Relaxed point defects in Mg2ZnS3 (Cc)

Each is one defect in a periodic cell, named by the atoms that it adds and removes. Nearby atoms may have rearranged, and its site needn't be the most stable one. Unless it was free, the lattice is the bulk crystal's, which may come from another functional.

Mg in place of one S atom (Mg17S23Zn8, charge -4), loosely relaxed in r2SCAN+rVV10:
48
Lattice="5.6544 -5.9008 -6.4014 5.6544 5.9008 -6.4014 7.9467 -5.9008 6.4185" pbc="T T T"
Mg 10.463 -0.743 -9.76
S 9.378 -2.765 -9.019
S 9.025 1.054 -8.851
S 12.657 -1.036 -8.797
Zn 8.363 -5.216 -6.712
Mg 11.043 -5.12 -6.463
Mg 5.855 -4.791 -6.475
Mg 9.051 -2.744 -6.482
Zn 12.541 -1.012 -6.5
Mg 9.085 1.2 -6.418
Mg 5.694 3.047 -6.374
Mg 15.782 -3.124 -6.275
Zn 5.724 -0.918 -6.308
S 11.426 -2.812 -5.63
S 7.911 -0.717 -5.592
S 11.323 0.818 -5.568
S 14.608 -5.068 -5.502
S 7.883 2.98 -5.365
Mg 8.831 -6.609 -4.551
Zn 7.863 -4.158 -4.584
Zn 14.755 -4.992 -3.215
Mg 11.229 -3.114 -3.24
Mg 4.492 -2.799 -3.187
Mg 7.87 -1.331 -3.229
Zn 11.155 0.801 -3.225
Zn 4.504 0.991 -3.239
Mg 14.955 -9.037 -2.914
Mg 11.551 -7.128 -2.853
Mg 7.72 2.633 -2.95
S 3.276 -0.848 -2.531
S 10.279 -5.157 -2.369
S 13.59 -3.082 -2.395
S 10.117 -9.095 -2.309
S 10.133 -1.1 -2.29
S 6.607 0.649 -2.253
S 13.849 -6.938 -2.217
S 6.638 -3.094 -2.205
Mg 10.23 -4.966 0.004
Zn 10.13 -0.99 0.118
Mg 6.845 -3.044 0.166
S 12.398 -0.853 0.659
S 12.465 -8.727 0.773
S 9.042 -6.932 0.794
S 12.523 -4.903 0.823
S 9.167 -2.99 0.942
S 5.652 -1.271 1.2
Mg 8.946 -6.902 3.22
S 7.687 -4.941 3.874

Mg in place of one S atom (Mg17S23Zn8, charge +1, atomic moments summing to 0.5 μB), relaxed in r2SCAN+rVV10:
48
Lattice="5.6544 -5.9008 -6.4014 5.6544 5.9008 -6.4014 7.9467 -5.9008 6.4185" pbc="T T T"
Mg 13.651 -2.961 -9.536
Mg 10.145 -1.076 -9.421
S 12.54 -0.847 -8.862
S 9.007 0.972 -8.814
S 9.067 -3.114 -8.651
Mg 12.491 -4.883 -6.391
Zn 12.39 -0.96 -6.403
Zn 5.709 -0.914 -6.393
Mg 9.011 0.94 -6.386
Mg 8.882 -3.369 -6.128
S 11.295 -2.891 -5.658
S 7.897 -1.091 -5.618
S 11.316 0.951 -5.603
S 7.974 3.078 -5.607
S 14.804 -4.937 -5.542
Mg 7.178 -6.389 -4.96
Zn 8.072 -4.518 -3.322
Zn 11.321 0.985 -3.276
Mg 14.794 -8.75 -3.157
Mg 11.323 -6.816 -3.197
Zn 14.756 -4.935 -3.189
Mg 4.605 -2.999 -3.214
Mg 11.393 -2.877 -3.233
Mg 7.958 -0.939 -3.193
Zn 4.562 0.998 -3.22
S 13.685 -2.985 -2.457
S 3.48 -0.96 -2.548
S 10.297 -8.895 -2.426
S 10.196 -4.82 -2.406
S 6.765 1.021 -2.421
S 13.62 -6.783 -2.332
S 6.832 -2.882 -2.3
S 10.282 -0.884 -2.335
Mg 13.217 -10.7 -0.29
Zn 3.498 -0.757 -0.268
Mg 13.632 -3.033 -0.055
Mg 10.193 -8.803 -0.002
Mg 10.203 -4.868 0.011
Zn 10.195 -0.913 -0.01
Mg 6.836 -2.917 0.102
S 8.963 -6.851 0.7
S 12.503 -8.726 0.776
S 9.181 -2.809 0.82
S 5.598 -0.927 0.773
S 12.503 -4.951 0.858
S 12.604 -0.948 0.863
Mg 9.118 -6.886 3.126
S 7.913 -4.884 3.801

Mg in place of one S atom (Mg17S23Zn8, charge -1, atomic moments summing to 0.3 μB), loosely relaxed in r2SCAN+rVV10:
48
Lattice="5.6544 -5.9008 -6.4014 5.6544 5.9008 -6.4014 7.9467 -5.9008 6.4185" pbc="T T T"
Mg 10.225 -1.017 -9.584
S 9.095 -3.024 -8.786
S 12.529 -0.993 -8.825
S 9.004 0.962 -8.783
Zn 12.462 -0.998 -6.5
Mg 15.938 -3.064 -6.351
Mg 5.71 2.974 -6.38
Mg 12.323 -4.965 -6.269
Zn 5.688 -0.969 -6.328
Mg 9.065 1.019 -6.328
Mg 6.038 -5.059 -6.181
Mg 8.971 -3.169 -6.241
S 11.338 -2.855 -5.599
S 7.894 -0.979 -5.588
S 14.687 -5.004 -5.508
S 11.366 0.868 -5.495
S 7.94 2.975 -5.44
Mg 8.536 -6.45 -4.658
Zn 7.676 -4.148 -3.86
Zn 4.492 1.004 -3.326
Zn 14.741 -4.962 -3.151
Mg 4.539 -2.998 -3.239
Mg 11.275 -2.995 -3.174
Mg 7.903 -0.988 -3.159
Mg 14.75 -8.883 -3.142
Zn 11.358 0.902 -3.127
Mg 11.379 -6.895 -3.031
Mg 7.848 2.768 -3.022
S 3.346 -0.962 -2.788
S 10.022 -4.961 -2.487
S 10.229 -8.981 -2.377
S 13.605 -3.046 -2.407
S 13.671 -6.86 -2.282
S 10.199 -0.963 -2.291
S 6.614 0.873 -2.308
S 6.697 -2.85 -2.203
Zn 2.764 0.006 -0.802
Mg 10.118 -4.915 -0.064
Zn 10.182 -0.981 0.065
Mg 6.669 -2.906 0.203
S 12.634 -8.896 0.749
S 9.016 -6.958 0.677
S 12.462 -4.943 0.757
S 9.044 -2.895 0.828
S 12.393 -0.989 0.805
S 5.381 -0.954 0.968
Mg 8.934 -6.919 3.08
S 7.909 -4.953 4.077

Mg in place of one S atom (Mg17S23Zn8, charge -3, atomic moments summing to 0.4 μB), loosely relaxed in r2SCAN+rVV10:
48
Lattice="5.6544 -5.9008 -6.4014 5.6544 5.9008 -6.4014 7.9467 -5.9008 6.4185" pbc="T T T"
Mg 10.398 -0.798 -9.726
S 9.257 -2.812 -9.021
S 9.047 1.053 -8.81
S 12.592 -1.027 -8.744
Zn 8.414 -5.309 -6.59
Mg 5.834 -4.712 -6.541
Mg 8.925 -2.84 -6.511
Zn 12.452 -1.057 -6.456
Mg 11.102 -5.145 -6.398
Mg 9.04 1.118 -6.367
Mg 15.751 -3.101 -6.303
Zn 5.711 -0.915 -6.266
Mg 5.718 3.052 -6.344
S 11.273 -2.833 -5.567
S 11.317 0.836 -5.588
S 14.616 -5.053 -5.499
S 7.892 -0.835 -5.509
S 7.917 2.981 -5.342
Zn 7.608 -4.469 -4.472
Mg 9.042 -6.691 -4.432
Zn 14.781 -4.95 -3.211
Mg 11.292 -3.094 -3.169
Mg 4.508 -2.823 -3.214
Zn 11.205 0.866 -3.249
Zn 4.427 0.973 -3.235
Mg 7.871 -1.101 -3.09
Mg 7.705 2.683 -2.933
Mg 11.64 -7.123 -2.848
S 3.291 -0.892 -2.492
S 10.286 -5.18 -2.431
S 6.749 -3.081 -2.376
S 13.623 -3.053 -2.371
S 10.119 -9.038 -2.348
S 10.191 -1.034 -2.306
S 13.905 -6.897 -2.187
S 6.544 0.744 -2.213
Mg 10.232 -5.012 -0.046
Mg 6.867 -3.092 0.026
Zn 10.197 -0.915 0.083
S 12.423 -8.713 0.747
S 12.459 -0.818 0.668
S 8.988 -6.937 0.775
S 12.517 -4.897 0.827
S 9.195 -2.965 0.762
S 5.779 -1.317 1.192
Mg 8.976 -6.887 3.199
Mg 9.223 -3.012 3.218
S 7.757 -4.874 3.832

Zn in place of one S atom (Mg16S23Zn9, charge +4), relaxed in r2SCAN+rVV10:
48
Lattice="5.6544 -5.9008 -6.4014 5.6544 5.9008 -6.4014 7.9467 -5.9008 6.4185" pbc="T T T"
Zn 12.304 -1.116 -11.099
Mg 9.927 -0.928 -9.531
Mg 13.756 -3.036 -9.432
S 9.086 -3.068 -8.851
S 12.44 -0.938 -8.859
S 8.947 1.089 -8.767
Mg 9.232 -2.648 -6.543
Mg 12.548 -4.894 -6.401
Mg 8.986 0.941 -6.375
Zn 12.428 -0.941 -6.041
S 11.381 -2.911 -5.611
S 7.841 -1.008 -5.582
S 11.276 0.976 -5.599
S 7.976 3.171 -5.587
S 14.833 -4.936 -5.532
Zn 11.353 0.967 -3.287
Mg 14.731 -8.786 -3.18
Zn 14.716 -4.94 -3.194
Mg 4.555 -2.937 -3.235
Mg 11.326 -2.924 -3.182
Mg 7.986 -0.994 -3.168
Zn 4.64 0.982 -3.223
Mg 11.369 -6.911 -3.134
Zn 7.967 -4.869 -2.51
S 13.639 -3.002 -2.525
S 10.182 -4.92 -2.408
S 6.819 -2.973 -2.356
S 3.463 -0.887 -2.424
S 10.287 -0.898 -2.351
S 6.797 0.973 -2.411
S 10.359 -8.95 -2.341
S 13.651 -6.798 -2.337
Mg 12.764 -10.73 -0.394
Zn 3.832 -1.334 -0.293
Mg 13.583 -3.115 -0.176
Zn 9.918 -0.947 -0.103
Zn 13.611 -6.853 -0.024
Mg 10.297 -4.865 0.037
Mg 10.176 -8.758 0.075
Mg 6.865 -2.943 0.087
S 8.999 -6.788 0.739
S 12.505 -8.727 0.793
S 9.166 -2.866 0.796
S 12.554 -1.017 0.803
S 5.694 -0.94 0.834
S 12.557 -4.987 0.877
Mg 9.11 -6.897 3.173
S 7.917 -4.915 3.831

Zn in place of one S atom (Mg16S23Zn9, charge -2), relaxed in r2SCAN+rVV10:
48
Lattice="5.6544 -5.9008 -6.4014 5.6544 5.9008 -6.4014 7.9467 -5.9008 6.4185" pbc="T T T"
Mg 10.299 -0.971 -9.687
Mg 13.566 -2.863 -9.647
S 9.174 -2.979 -8.915
S 9.017 0.946 -8.895
S 12.442 -0.998 -8.555
Mg 5.926 -4.637 -6.63
Mg 8.646 -3.101 -6.486
Mg 9.062 0.853 -6.461
Mg 12.342 -4.97 -6.35
Mg 15.79 -2.999 -6.386
Mg 5.669 2.945 -6.403
Zn 12.296 -1.154 -6.262
S 7.94 2.771 -5.652
S 11.084 -3.025 -5.551
S 7.811 -0.984 -5.579
S 14.692 -5.006 -5.531
S 11.311 0.864 -5.537
Zn 7.99 -5.289 -5.303
Mg 4.648 -3.024 -3.29
Mg 11.256 -6.863 -3.163
Zn 14.726 -4.957 -3.178
Zn 4.571 0.931 -3.162
Zn 11.266 0.944 -3.211
Mg 14.785 -8.814 -3.113
Zn 7.93 -4.919 -3.05
Mg 11.251 -2.99 -3.133
Mg 7.897 -1.008 -3.149
S 3.497 -1.048 -2.524
S 10.198 -8.935 -2.409
S 13.6 -3.041 -2.422
S 6.771 1.013 -2.378
S 13.597 -6.822 -2.32
S 10.208 -0.934 -2.304
S 10.192 -4.93 -2.178
S 6.818 -2.971 -2.227
Zn 3.214 -1.084 -0.153
Zn 13.571 -6.829 0.048
Zn 10.305 -0.93 0.056
Mg 10.161 -4.958 0.196
Mg 6.823 -2.984 0.161
S 12.432 -8.758 0.716
S 12.58 -0.831 0.691
S 8.917 -6.971 0.826
S 5.58 -1.056 0.836
S 12.486 -4.943 0.906
S 9.165 -2.833 0.856
Mg 9.105 -6.933 3.245
S 7.854 -4.923 3.802

Zn in place of one S atom (Mg16S23Zn9, charge -4), relaxed in r2SCAN+rVV10:
48
Lattice="5.6544 -5.9008 -6.4014 5.6544 5.9008 -6.4014 7.9467 -5.9008 6.4185" pbc="T T T"
Mg 13.586 -2.413 -10.003
Mg 10.584 -0.973 -9.897
S 9.102 0.854 -9.014
S 9.154 -3.001 -8.75
S 12.498 -0.962 -8.321
Mg 9.127 0.483 -6.591
Mg 12.339 -4.847 -6.479
Mg 15.717 -2.886 -6.437
Zn 5.635 -0.86 -6.366
Mg 6.022 3.427 -6.255
Mg 8.601 -3.792 -6.139
Zn 12.396 -1.171 -6.076
S 8.234 2.519 -5.827
S 7.807 -1.326 -5.668
S 14.603 -4.873 -5.545
S 11.29 0.801 -5.48
S 11.126 -3.032 -5.418
Zn 7.368 -5.964 -5.248
Mg 4.657 -3.035 -3.323
Mg 7.802 -0.924 -3.265
Mg 11.306 -6.785 -3.232
Zn 8 -5.002 -3.231
Zn 14.776 -4.868 -3.17
Zn 4.622 1.043 -3.206
Zn 11.189 1.033 -3.175
Mg 14.806 -8.776 -3.077
Mg 11.353 -2.904 -3.012
S 10.148 -8.797 -2.469
S 3.647 -0.986 -2.492
S 6.853 1.184 -2.499
S 10.078 -0.886 -2.373
S 13.624 -6.749 -2.336
S 6.868 -2.982 -2.336
S 13.71 -2.941 -2.316
S 10.239 -4.881 -2.182
Mg 13.423 -10.815 -0.02
Mg 6.744 -3.115 0.047
Zn 3.472 -0.991 -0.024
Zn 9.857 -0.97 -0.019
Mg 10.292 -4.911 0.208
S 12.014 -0.99 0.6
S 12.351 -8.683 0.676
S 5.796 -1.034 0.76
S 12.631 -4.781 0.86
S 9.004 -2.954 0.885
S 9.019 -6.867 1.003
Mg 9.206 -6.787 3.457
S 7.778 -4.831 3.916

Zn in place of one S atom (Mg16S23Zn9, charge -1, atomic moments summing to 0.4 μB), relaxed in r2SCAN+rVV10:
48
Lattice="5.6544 -5.9008 -6.4014 5.6544 5.9008 -6.4014 7.9467 -5.9008 6.4185" pbc="T T T"
Mg 13.577 -2.875 -9.598
Mg 10.238 -1.04 -9.639
S 9.094 -3.043 -8.853
S 9.002 0.909 -8.867
S 12.472 -0.897 -8.674
Mg 5.974 -5.202 -6.558
Mg 15.959 -3.07 -6.384
Mg 9.03 -2.919 -6.399
Zn 12.468 -0.969 -6.361
Mg 9.065 0.902 -6.433
Mg 12.347 -4.901 -6.338
S 11.333 -2.829 -5.556
S 7.826 -0.984 -5.591
S 7.899 2.817 -5.623
S 14.691 -4.992 -5.52
S 11.333 0.931 -5.532
Zn 8.293 -5.141 -5.283
Mg 4.638 -3.089 -3.302
Mg 11.225 -6.808 -3.151
Zn 14.716 -4.981 -3.167
Mg 7.896 -0.974 -3.157
Zn 11.305 0.954 -3.19
Mg 14.718 -8.815 -3.14
Mg 11.3 -2.911 -3.133
Zn 4.541 0.898 -3.141
Zn 8.005 -4.778 -3.01
S 3.455 -1.103 -2.581
S 10.233 -8.92 -2.412
S 13.627 -3.052 -2.404
S 6.741 1.024 -2.37
S 13.56 -6.836 -2.32
S 10.192 -0.902 -2.299
S 10.219 -4.84 -2.169
S 6.795 -2.927 -2.23
Zn 2.729 -1.058 -0.363
Zn 13.566 -6.955 0.041
Mg 13.564 -3.104 0.03
Zn 10.179 -0.97 0.06
Mg 10.143 -4.891 0.206
Mg 6.607 -2.803 0.17
S 12.674 -9.031 0.687
S 9.048 -6.989 0.742
S 12.418 -1.066 0.749
S 8.99 -2.827 0.846
S 5.283 -0.829 0.835
S 12.463 -5.076 0.93
Mg 9.077 -6.967 3.144
S 7.899 -4.967 3.866

Zn in place of one S atom (Mg16S23Zn9, charge -3, atomic moments summing to 0.4 μB), relaxed in r2SCAN+rVV10:
48
Lattice="5.6544 -5.9008 -6.4014 5.6544 5.9008 -6.4014 7.9467 -5.9008 6.4185" pbc="T T T"
Mg 13.554 -2.61 -9.878
Mg 10.516 -1.024 -9.816
S 9.088 0.848 -8.979
S 9.158 -3.001 -8.742
S 12.512 -0.946 -8.377
Mg 9.145 0.545 -6.549
Mg 12.345 -4.868 -6.448
Mg 15.767 -2.927 -6.416
Zn 5.65 -0.873 -6.371
Mg 5.992 3.322 -6.266
Mg 8.74 -3.685 -6.153
Zn 12.434 -1.133 -6.122
S 8.254 2.606 -5.804
S 7.832 -1.29 -5.661
S 14.617 -4.898 -5.533
S 11.325 0.817 -5.468
S 11.18 -2.991 -5.445
Zn 7.433 -5.94 -5.212
Mg 4.638 -3.056 -3.307
Mg 7.845 -0.934 -3.255
Mg 11.286 -6.791 -3.205
Zn 7.857 -4.858 -3.195
Zn 14.768 -4.888 -3.161
Zn 11.232 1.011 -3.159
Zn 4.603 1.054 -3.238
Mg 14.811 -8.773 -3.086
Mg 11.348 -2.926 -3.032
S 3.612 -0.985 -2.578
S 6.827 1.143 -2.485
S 10.171 -8.832 -2.446
S 10.118 -0.896 -2.354
S 13.609 -6.764 -2.335
S 13.702 -2.959 -2.326
S 6.821 -2.92 -2.276
S 10.155 -4.877 -2.242
Zn 3.358 -0.967 -0.23
Mg 13.433 -10.848 -0.034
Zn 9.92 -0.961 -0.004
Mg 6.71 -3.037 0.116
Mg 10.262 -4.889 0.153
S 12.087 -1.006 0.642
S 12.421 -8.731 0.689
S 12.616 -4.794 0.833
S 5.642 -0.987 0.776
S 9.048 -6.878 0.939
S 9.008 -2.92 0.881
Mg 9.176 -6.826 3.368
S 7.833 -4.855 3.933

One interstitial Zn atom (Mg32S48Zn17, charge +2), relaxed in r2SCAN+rVV10:
97
Lattice="4.5083 0 -12.8113 -13.6012 0 -0.0171 -6.8006 11.8017 -0.0085" pbc="T T T"
Zn -2.321 4.939 -12.817
Zn -9.13 4.994 -12.824
S -6.843 0.918 -11.968
S -3.409 3.013 -12.036
S -10.243 3.088 -12.033
S -6.928 4.908 -12.039
S -0.124 4.932 -12.021
S -10.23 6.868 -11.95
S -6.78 8.92 -12.03
S -13.636 8.982 -12.013
S -10.252 10.821 -12.047
S -3.376 10.825 -11.998
S 0 0.945 -11.94
S -3.454 6.79 -11.934
Zn -14.788 10.848 -11.191
Zn -0.054 0.959 -9.58
Mg -10.256 3.016 -9.609
Mg -3.424 3.006 -9.607
Mg -6.833 4.933 -9.609
Mg -0.042 4.89 -9.588
Zn -3.452 6.842 -9.588
Zn -10.216 6.857 -9.6
Mg -6.859 8.879 -9.594
Mg -10.22 10.817 -9.609
Zn -6.764 1.079 -9.474
Mg -13.565 8.748 -9.495
Mg -3.598 10.815 -9.494
S -4.584 1.001 -8.831
S 2.156 1.043 -8.815
S -7.955 2.911 -8.827
S -1.141 2.871 -8.827
S -11.358 5.006 -8.76
S -8.021 6.893 -8.841
S -1.248 6.851 -8.813
S -4.565 8.745 -8.813
S -11.287 8.789 -8.819
S -14.758 10.863 -8.85
S -4.556 4.974 -8.744
S -7.944 10.884 -8.749
Mg -11.399 1.015 -6.399
Mg -4.562 1.013 -6.391
Mg -1.173 2.926 -6.395
Mg -7.96 2.951 -6.39
Zn -4.558 4.946 -6.396
Zn -11.366 4.958 -6.411
Mg -14.769 6.859 -6.396
Mg -7.974 6.888 -6.406
Mg -11.343 8.803 -6.39
Mg -4.589 8.803 -6.383
Zn -7.956 10.849 -6.397
Zn -14.766 10.846 -6.197
S -12.473 3.05 -5.651
S -15.872 8.908 -5.659
S -12.534 10.811 -5.666
S -5.741 10.812 -5.652
S -9.091 0.945 -5.563
S -2.281 0.922 -5.553
S -5.664 3.03 -5.635
S -9.161 4.916 -5.64
S -2.361 4.902 -5.614
S -12.483 6.826 -5.555
S -9.05 8.931 -5.64
S -5.687 6.807 -5.543
Zn -9.072 0.991 -3.204
Zn -2.298 0.999 -3.221
Mg -12.499 3.027 -3.235
Mg -5.695 2.995 -3.211
Mg -9.102 4.921 -3.216
Mg -2.309 4.926 -3.188
Zn -5.7 6.846 -3.206
Zn -12.487 6.865 -3.212
Mg -15.875 8.865 -3.225
Mg -9.098 8.869 -3.225
Mg -12.483 10.822 -3.221
Mg -5.707 10.824 -3.23
S -0.075 1.018 -2.483
S -6.792 8.788 -2.465
S -6.869 0.996 -2.443
S -10.203 2.883 -2.441
S -3.401 2.891 -2.422
S -13.616 5.006 -2.35
S -10.283 6.896 -2.437
S -3.494 6.916 -2.414
S -13.578 8.797 -2.447
S -16.999 10.887 -2.416
S -10.174 10.894 -2.361
S -6.815 4.984 -2.344
Mg -13.703 1.14 -0.122
Mg -6.884 8.702 -0.087
Zn -16.856 10.873 -0.134
Zn -10.385 10.856 -0.07
Mg -6.799 1.012 -0.017
Mg -10.189 3.002 -0.037
Mg -3.441 2.963 -0.005
Mg -17.003 6.846 -0.022
Mg -10.241 6.868 -0.016
Mg -13.591 8.824 -0.026

One interstitial Mg atom (Mg33S48Zn16, charge +2), loosely relaxed in r2SCAN+rVV10:
97
Lattice="4.5083 0 -12.8113 -13.6012 0 -0.0171 -6.8006 11.8017 -0.0085" pbc="T T T"
S -10.207 3.042 -12.052
S -6.89 4.923 -12.05
S -3.426 2.987 -12.031
S -0.117 4.816 -12.033
S -3.384 6.781 -11.95
S -10.238 6.852 -11.998
S -13.582 8.875 -12.024
S -6.711 8.899 -12.041
S -10.258 10.758 -12.027
S -3.448 10.815 -12.044
S -6.822 0.937 -11.945
S -0.002 0.87 -11.942
Mg -11.349 8.809 -11.234
Zn -6.825 0.981 -9.59
Zn -0.007 0.959 -9.592
Mg -10.215 2.966 -9.62
Mg -3.424 3.017 -9.604
Mg -6.828 4.901 -9.615
Mg -0.05 4.874 -9.606
Zn -3.45 6.847 -9.6
Mg -6.789 8.881 -9.617
Mg -3.464 10.831 -9.611
Zn -10.15 6.725 -9.51
Mg -13.823 8.883 -9.481
Mg -10.13 10.97 -9.482
S -11.35 8.817 -8.868
S -4.626 1.05 -8.821
S 2.187 1.008 -8.831
S -7.927 2.887 -8.841
S -1.133 2.853 -8.835
S -11.362 4.951 -8.763
S -4.556 4.987 -8.753
S -1.239 6.833 -8.815
S -7.984 6.902 -8.843
S -4.504 8.779 -8.837
S -14.784 10.937 -8.75
S -7.873 10.867 -8.722
Mg -11.359 0.988 -6.412
Mg -4.557 1.02 -6.384
Mg -7.952 2.912 -6.409
Mg -1.149 2.894 -6.408
Zn -11.342 4.917 -6.397
Zn -4.553 4.938 -6.4
Mg -14.779 6.858 -6.397
Mg -7.956 6.877 -6.398
Mg -4.549 8.812 -6.408
Zn -7.924 10.847 -6.363
Zn -14.767 10.859 -6.392
Mg -11.354 8.821 -6.336
S -9.138 4.898 -5.656
S -2.344 4.872 -5.652
S -15.844 8.919 -5.67
S -9.047 8.918 -5.653
S -12.537 10.82 -5.68
S -12.455 3.018 -5.649
S -5.662 3.032 -5.624
S -12.468 6.805 -5.593
S -5.671 6.816 -5.566
S -5.718 10.8 -5.633
S -9.073 0.924 -5.545
S -2.268 0.908 -5.547
Mg -15.874 8.869 -3.254
Mg -12.452 10.836 -3.252
Zn -9.073 0.975 -3.209
Zn -2.268 0.957 -3.202
Mg -12.48 2.978 -3.228
Mg -5.688 2.974 -3.204
Mg -9.084 4.898 -3.227
Mg -2.291 4.867 -3.236
Zn -12.444 6.845 -3.249
Zn -5.706 6.842 -3.232
Mg -9.068 8.874 -3.219
Mg -5.702 10.816 -3.214
S -10.254 6.885 -2.455
S -3.469 6.873 -2.516
S -13.557 8.785 -2.533
S -6.867 0.973 -2.43
S -0.062 0.998 -2.429
S -10.185 2.877 -2.438
S -3.387 2.858 -2.43
S -13.599 4.995 -2.389
S -6.8 4.971 -2.352
S -6.765 8.772 -2.428
S -16.989 10.869 -2.394
S -10.174 10.873 -2.362
Mg -17.121 6.702 -0.167
Mg -13.398 8.796 -0.166
Zn -13.55 4.86 -0.08
Zn -17.076 10.962 -0.115
Mg -13.62 1.008 -0.027
Mg -6.765 1.031 -0.022
Mg -10.221 2.934 -0.022
Mg -3.409 2.859 -0.012
Zn -6.833 4.887 -0.016
Mg -10.163 6.859 -0.031
Mg -6.88 8.797 -0.024
Zn -10.157 10.838 -0.023

One Mg vacancy (Mg31S48Zn16, charge -2), relaxed in r2SCAN+rVV10:
95
Lattice="4.5083 0 -12.8113 -13.6012 0 -0.0171 -6.8006 11.8017 -0.0085" pbc="T T T"
Mg -2.292 0.998 -12.802
Mg -5.771 2.844 -12.791
Mg 1.223 2.879 -12.804
Zn -9.139 4.877 -12.767
Zn -2.283 4.934 -12.805
Mg -12.504 6.873 -12.823
Mg -5.685 6.889 -12.814
Mg -9.085 8.82 -12.822
Mg -2.316 8.911 -12.792
Zn -5.579 10.842 -12.776
Zn -12.524 10.917 -12.764
S -10.136 2.974 -12.082
S -3.418 3.026 -12.051
S -6.87 4.914 -12.061
S -0.065 4.869 -12.061
S -13.584 8.91 -12.064
S -6.791 8.918 -12.056
S -10.258 10.805 -12.054
S -3.432 10.875 -12.085
S -6.879 0.901 -11.971
S 0 0.915 -11.96
S -10.212 6.839 -11.966
S -3.382 6.826 -11.967
Zn -6.807 0.956 -9.703
Mg -10.194 2.962 -9.721
Mg -3.41 10.843 -9.72
Zn 0.008 0.956 -9.618
Mg -3.419 2.971 -9.623
Mg -6.832 4.899 -9.637
Mg 0.005 4.9 -9.631
Zn -10.222 6.86 -9.62
Zn -3.415 6.868 -9.616
Mg -13.629 8.895 -9.642
Mg -6.795 8.878 -9.635
Mg -10.213 10.821 -9.628
S -4.592 0.99 -8.828
S 2.206 0.999 -8.826
S -7.91 2.875 -8.834
S -1.112 2.882 -8.837
S -11.31 4.967 -8.76
S -4.53 4.98 -8.761
S -7.998 6.896 -8.848
S -1.19 6.881 -8.847
S -11.321 8.79 -8.842
S -4.499 8.796 -8.837
S -14.734 10.886 -8.765
S -7.915 10.872 -8.763
Mg -11.365 0.988 -6.415
Mg -4.547 0.987 -6.407
Mg -7.947 2.91 -6.42
Mg -1.129 2.901 -6.403
Zn -11.344 4.938 -6.412
Zn -4.538 4.941 -6.405
Mg -14.749 6.879 -6.431
Mg -7.949 6.889 -6.417
Mg -11.338 8.829 -6.415
Mg -4.538 8.827 -6.412
Zn -14.747 10.848 -6.427
Zn -7.926 10.856 -6.406
S -2.264 0.917 -5.557
S -12.437 3.03 -5.619
S -5.645 3.023 -5.629
S -9.123 4.904 -5.642
S -2.322 4.894 -5.637
S -12.457 6.83 -5.564
S -5.656 6.82 -5.554
S -15.836 8.914 -5.645
S -9.034 8.925 -5.638
S -12.533 10.808 -5.64
S -5.722 10.797 -5.619
S -9.069 0.918 -5.548
Zn -2.166 0.948 -3.162
Zn -9.091 0.95 -3.185
Mg -12.524 2.915 -3.152
Mg -5.662 2.978 -3.191
Mg -9.091 4.903 -3.201
Mg -2.256 4.884 -3.189
Zn -12.467 6.855 -3.2
Zn -5.668 6.87 -3.19
Mg -15.884 8.887 -3.208
Mg -9.059 8.912 -3.194
Mg -12.465 10.819 -3.2
Mg -5.716 10.888 -3.146
S -6.862 0.995 -2.433
S -0.064 0.996 -2.351
S -10.181 2.878 -2.431
S -3.37 2.864 -2.44
S -6.79 4.981 -2.361
S -10.244 6.907 -2.446
S -3.446 6.877 -2.438
S -13.575 8.784 -2.447
S -6.759 8.782 -2.431
S -10.191 10.89 -2.35
S -13.574 4.992 -2.348
S -16.988 10.872 -2.345
